Relaxed structures: Al0.375Ga0.625Sb/In0.625Al0.25Ga0.125Sb on AlSb(001)

Each layer is strained to the substrate's lattice, and an alloy is one quasirandom cell.

Bulk In0.625Al0.25Ga0.125Sb, strained in its (001) plane (4 Al, 2 Ga, 10 In and 16 Sb atoms), relaxed in r2SCAN+rVV10:
32
Lattice="8.7186 0 0 0 8.7186 0 0 0 13.2043" pbc="T T T"
Ga 4.389 4.4 0.876
Al 8.692 4.394 0.869
In 4.39 8.69 0.871
In 8.687 8.685 0.869
Sb 2.188 4.457 2.376
Sb 6.535 4.367 2.464
Sb 2.179 8.619 2.54
Sb 6.539 0.005 2.632
In 2.182 2.22 4.078
Al 6.535 2.221 4.079
Ga 2.183 6.496 4.071
Al 6.536 6.508 4.074
Sb 0.009 6.519 5.587
Sb 4.351 6.523 5.593
Sb 4.454 2.188 5.701
Sb 8.623 2.19 5.696
In 4.389 4.393 7.378
In 8.69 4.392 7.378
In 4.385 8.68 7.379
In 8.688 8.679 7.375
Sb 2.18 4.36 9.04
Sb 2.178 0.002 9.079
Sb 6.539 4.453 9.134
Sb 6.535 8.618 9.172
In 2.184 2.206 10.785
In 6.537 2.199 10.771
In 2.183 6.516 10.784
Al 6.536 6.509 10.777
Sb 4.453 6.453 12.413
Sb 8.624 6.455 12.402
Sb 4.363 2.275 12.517
Sb 8.717 2.263 12.507

A superlattice of the two layers (16 Al, 19 Ga, 13 In and 48 Sb atoms), relaxed in r2SCAN:
96
Lattice="8.7186 0 0 0 8.7186 0 0 0 38.1082" pbc="T T T"
Ga 4.366 8.695 0.649
Al 8.712 8.692 0.641
Ga 4.366 4.382 0.69
Ga 8.712 4.381 0.687
Sb 2.18 4.366 2.201
Sb 6.539 4.385 2.22
Sb 2.188 8.708 2.18
Sb 6.532 8.689 2.199
Al 2.185 2.176 3.732
Al 6.535 2.176 3.729
Ga 2.185 6.538 3.731
Ga 6.534 6.538 3.759
Sb 0 2.174 5.271
Sb 4.36 2.186 5.283
Sb 0.007 6.541 5.271
Sb 4.353 6.533 5.281
Al 4.358 0 6.823
Al 0.002 4.358 6.814
Ga 4.358 4.361 6.821
Al 0.002 8.717 6.82
Sb 2.189 4.358 8.358
Sb 6.531 4.359 8.356
Sb 2.18 8.716 8.361
Sb 6.54 8.715 8.36
Ga 2.184 2.177 9.888
Ga 6.535 2.177 9.888
Ga 2.184 6.537 9.887
Ga 6.535 6.537 9.888
Sb 0.002 2.176 11.409
Sb 4.358 2.168 11.418
Sb 0.001 6.537 11.407
Sb 4.359 6.546 11.416
Ga 0.002 4.359 12.916
Ga 4.357 4.359 12.918
Al 0.003 8.713 12.965
Ga 4.358 8.714 12.964
Sb 2.18 4.358 14.439
Sb 6.539 4.351 14.427
Sb 6.529 0 14.506
Sb 2.191 8.712 14.516
Al 2.186 2.21 16.028
Al 6.533 2.211 16.026
Ga 2.185 6.501 16.005
Ga 6.534 6.5 15.974
Sb 4.377 6.454 17.515
Sb 8.702 6.456 17.501
Sb 0 2.268 17.553
Sb 4.359 2.282 17.57
Ga 4.374 4.391 19.173
Al 8.703 4.382 19.164
In 4.38 8.706 19.169
In 8.698 8.7 19.166
Sb 2.185 4.441 20.692
Sb 6.534 4.369 20.751
Sb 6.54 0.009 20.921
Sb 2.179 8.637 20.854
In 2.181 2.222 22.417
Al 6.535 2.226 22.382
Ga 2.182 6.499 22.373
Al 6.536 6.509 22.372
Sb 0.006 6.522 23.898
Sb 4.353 6.524 23.902
Sb 4.464 2.191 24.023
Sb 8.612 2.193 24.019
In 4.392 4.398 25.705
In 8.685 4.398 25.704
In 4.39 8.677 25.703
In 8.685 8.677 25.701
Sb 2.179 0.004 27.407
Sb 2.179 4.362 27.371
Sb 6.539 4.457 27.473
Sb 6.536 8.62 27.508
In 2.184 2.207 29.126
In 6.537 2.201 29.118
In 2.182 6.519 29.124
Al 6.537 6.513 29.121
Sb 4.455 6.458 30.762
Sb 8.622 6.458 30.752
Sb 0 2.26 30.861
Sb 4.362 2.271 30.87
Ga 4.389 4.402 32.434
Al 8.69 4.397 32.429
In 4.394 8.688 32.446
In 8.685 8.682 32.443
Sb 2.188 4.467 33.936
Sb 6.533 4.368 34.035
Sb 2.18 8.608 34.118
Sb 6.539 0.005 34.224
In 2.183 2.228 35.633
Al 6.533 2.232 35.67
Ga 2.187 6.486 35.665
Al 6.535 6.498 35.669
Sb 0.009 6.501 37.203
Sb 4.352 6.512 37.216
Sb 4.43 2.203 37.295
Sb 8.644 2.211 37.285
